Relaxed crystal structures

BeSe (P63mc), relaxed in r2SCAN:
{"group": "P6_3mc", "cell": {"a": 3.646, "c": 6.007}, "sites": [["Be", "2b", "1/3", "2/3", 0], ["Se", "2b", "1/3", "2/3", 0.374]]}

AlAs (P63mc), relaxed in r2SCAN:
{"group": "P6_3mc", "cell": {"a": 4.003, "c": 6.585}, "sites": [["Al", "2b", "1/3", "2/3", 0], ["As", "2b", "1/3", "2/3", 0.3743]]}

BeS (P63mc), relaxed in r2SCAN:
{"group": "P6_3mc", "cell": {"a": 3.443, "c": 11.295}, "sites": [["Be", "2a", 0, 0, 0], ["Be", "2b", "1/3", "2/3", 0.2496], ["S", "2a", 0, 0, 0.1868], ["S", "2b", "1/3", "2/3", 0.4374]]}
